Relaxed structures from a DFT study of a regular Zn-O bond near the interface of amorphous SiO2 on amorphous InGaZnO4

They can include metastable forms and reference structures, such as a clean host or a free molecule. Learned potentials proposed many of the starting structures, and made any amorphous part.

A reaction's end (Ga20H2In20O151Si35Zn20), relaxed in HSE06:
248
Lattice="11 0 0 0 11 0 0 0 26.3236" pbc="T T T"
Si 9.302 10.076 0.094
O 4.714 10.305 0.061
O 7.612 9.962 0.177
O 9.743 0.545 0.423
O 6.692 1.885 0.389
O 4.627 3.756 0.546
O 1.558 7.472 0.526
Zn 8.814 2.136 0.593
Zn 0.453 5.79 0.583
Ga 6.248 0.147 0.707
O 2.142 2.479 0.709
O 2.072 10.423 0.795
In 5.399 5.784 0.939
O 9.556 6.012 1.041
O 6.7 7.406 1.106
O 9.996 9.031 1.146
In 8.659 7.582 1.911
Ga 0.913 8.736 1.898
Zn 2.978 3.865 1.962
In 1.857 0.999 2.182
O 9.024 3.224 2.168
O 1.044 4.726 2.187
O 6.024 10.794 2.467
O 4.293 5.403 2.668
Zn 4.569 9.406 2.692
O 2.662 8.473 2.836
Ga 10.66 3.621 2.854
O 10.93 7.498 3.085
O 0.705 10.27 3.108
O 5.965 2.848 3.177
O 0.412 2.019 3.304
O 3.464 10.941 3.311
O 3.098 2.53 3.414
Zn 7.828 2.51 3.468
O 8.153 8.577 3.649
Zn 3.622 6.998 3.726
Ga 5.529 4.514 3.796
O 6.992 5.623 3.899
Zn 0.776 5.918 3.883
Zn 7.364 10.312 3.862
In 4.989 1.208 3.982
O 8.521 0.85 4.239
O 5.1 8.217 4.196
Ga 2.195 9.866 4.155
O 10.323 4.552 4.476
In 10.608 0.624 4.635
Zn 6.795 7.413 4.814
In 9.934 8.186 4.787
O 2.385 6.156 4.931
Ga 2.516 2.218 5.144
O 6.08 10.881 5.236
O 1.722 0.563 5.365
In 8.385 4.987 5.371
O 4.734 4.606 5.452
O 7.278 3.204 5.568
O 2.621 9.015 5.697
O 10.626 9.837 5.708
O 8.552 6.999 5.817
O 4.216 1.907 5.865
Zn 4.972 9.31 5.922
O 0.164 7.028 6.12
O 1.835 3.581 6.218
In 7.928 1.304 6.343
O 10.108 1.886 6.276
Zn 10.849 3.686 6.305
Ga 3.116 4.988 6.276
Ga 1.871 7.539 6.516
Ga 5.618 3.555 6.73
O 6.168 7.927 6.862
In 1.949 10.497 7.23
O 9.435 4.822 7.268
O 8.194 10.48 7.27
O 2.956 6.379 7.449
Ga 10.016 6.642 7.54
O 4.2 10.166 7.528
Ga 4.451 0.987 7.579
O 6.085 1.85 7.551
Zn 10.038 9.832 7.568
O 6.579 4.939 7.654
Ga 7.5 8.841 7.715
O 3.963 3.899 7.89
O 2.696 1.279 8.119
O 9.179 8.148 8.238
O 1.579 8.632 8.189
Zn 10.343 1.679 8.312
O 8.45 2.24 8.368
Zn 5.708 6.646 8.385
O 0.28 10.997 8.435
Ga 2.369 3.026 8.456
Ga 7.951 4.039 8.567
O 0.54 3.271 8.719
O 0.351 6.181 8.822
Ga 6.702 1.546 9.344
In 2.309 6.973 9.411
O 6.786 9.184 9.386
O 4.37 7.634 9.492
O 4.957 0.747 9.631
In 4.714 9.637 9.639
Ga 10.783 4.679 9.669
Zn 4.79 4.092 9.827
O 6.585 3.341 9.887
O 8.952 4.802 9.919
Zn 0.926 9.61 9.988
O 3.075 3.01 10.249
O 6.342 6.159 10.458
O 3.52 5.557 10.584
In 8.311 9.787 10.618
O 7.633 0.766 10.688
O 2.853 10.107 10.722
O 10.293 10.305 10.82
In 3.134 1.105 10.998
O 1.414 7.963 11.116
Ga 7.963 5.754 11.229
O 0.533 4.904 11.347
Ga 4.822 6.733 11.337
O 9.761 2.398 11.463
Zn 2.386 4.286 11.54
O 9.138 7.086 11.608
In 7.73 2.57 11.804
Ga 10.598 0.803 11.883
O 1.282 1.505 12.026
O 4.724 8.427 12.126
O 5.689 2.543 12.303
In 0.153 6.843 12.361
O 7.47 9.372 12.393
Zn 10.541 3.753 12.601
O 7.657 4.527 12.572
In 2.746 8.866 12.751
O 3.599 1.144 13.063
O 4.567 5.631 13.084
Zn 8.469 7.973 13.247
O 5.947 0.144 13.432
O 2.195 6.819 13.411
O 9.962 10.912 13.428
Si 5.135 1.526 13.477
O 2.444 4.153 13.482
Ga 5.917 9.165 13.542
Zn 7.93 0.042 13.744
O 10.253 5.404 13.704
O 10.337 8.24 13.782
O 1.364 9.938 13.834
In 5.98 4.185 13.858
Si 3.132 5.591 13.907
O 8.256 1.977 14.02
In 1.94 2.071 14.012
O 6.753 7.231 13.993
O 10.872 2.615 14.151
Si 10.816 9.736 14.197
O 4.282 9.23 14.583
O 5.161 2.488 14.752
O 7.493 9.461 14.806
Si 9.491 2.413 14.979
Si 9.882 5.263 15.238
O 3.461 5.67 15.493
Si 6.966 6.609 15.455
O 9.152 3.896 15.605
O 6.554 5.109 15.567
O 8.753 6.533 15.674
H 7.339 9.615 15.737
O 10.314 9.876 15.762
H 9.203 7.37 15.877
O 2.144 2.166 15.992
Si 4.196 9.817 16.094
O 9.788 1.417 16.212
O 0.123 5.609 16.174
O 2.884 10.698 16.39
O 5.542 10.675 16.4
O 6.543 7.505 16.726
Si 9.61 10.92 16.778
Si 3.657 5.19 17.025
O 8.014 10.753 17.007
Si 2.593 1.134 17.111
O 4.496 3.841 17.068
O 4.201 8.627 17.184
Si 6.566 0.315 17.463
O 6.445 1.923 17.451
O 2.185 5.021 17.696
Si 0.641 5.469 17.692
Si 5.298 7.619 17.781
Si 5.069 2.639 17.944
O 4.527 6.222 17.925
O 3.922 1.513 17.964
O 10.272 10.654 18.215
O 1.467 1.03 18.261
O 0.49 6.957 18.323
O 10.689 4.448 18.503
O 6.308 10.791 18.964
Si 0.148 0.691 19.082
O 5.921 8.181 19.176
O 10.191 1.979 19.304
O 5.387 3.172 19.437
O 2.544 8.007 19.66
Si 10.42 3.491 19.78
Si 1.067 7.357 19.769
Si 5.837 9.623 19.951
O 4.29 9.824 20.372
O 0.532 0.044 20.5
O 3.164 4.161 20.463
O 0.117 8.429 20.511
O 1.19 6.002 20.627
O 0.727 3.458 20.722
Si 4.729 3.877 20.703
O 9.153 4.013 20.658
Si 3.296 8.696 20.922
O 5.397 5.33 20.955
Si 1.773 4.592 21.132
O 6.674 9.706 21.318
Si 0.644 9.708 21.375
O 4.046 7.537 21.763
O 2.172 9.414 21.826
O 4.924 2.966 22.02
Si 8.814 3.936 22.238
Si 5.06 6.352 22.153
O 7.511 3.029 22.502
O 6.471 6.994 22.537
O 1.93 4.735 22.72
O 10.8 9.877 22.713
O 8.918 8.045 22.829
Si 6.726 10.347 22.817
O 6.056 0.816 22.87
O 8.549 5.412 22.887
Si 6.091 2.413 22.986
O 10.129 3.399 23.004
O 8.306 10.6 23.103
Si 7.907 6.861 23.217
O 4.402 5.5 23.387
Si 9.421 9.485 23.405
Si 2.936 5.024 23.931
O 6.071 9.386 23.909
O 5.771 2.877 24.505
Si 10.539 3.434 24.573
O 0.704 2.345 24.818
O 2.956 3.644 24.781
O 2.394 6.303 24.773
O 7.682 6.885 24.83
O 9.681 9.424 24.985
O 2.941 0.886 25.099
O 2.826 9.055 25.08
O 10.871 4.922 25.169
O 9.111 3.17 25.329
Si 2.213 2.331 25.419
In 6.236 8.404 25.645
In 8.704 5.242 25.711
Si 2.767 7.557 25.732
Si 3.127 10.454 25.89
Si 5.927 3.205 26.079
O 4.322 7.279 26.213
O 6.856 4.539 26.31
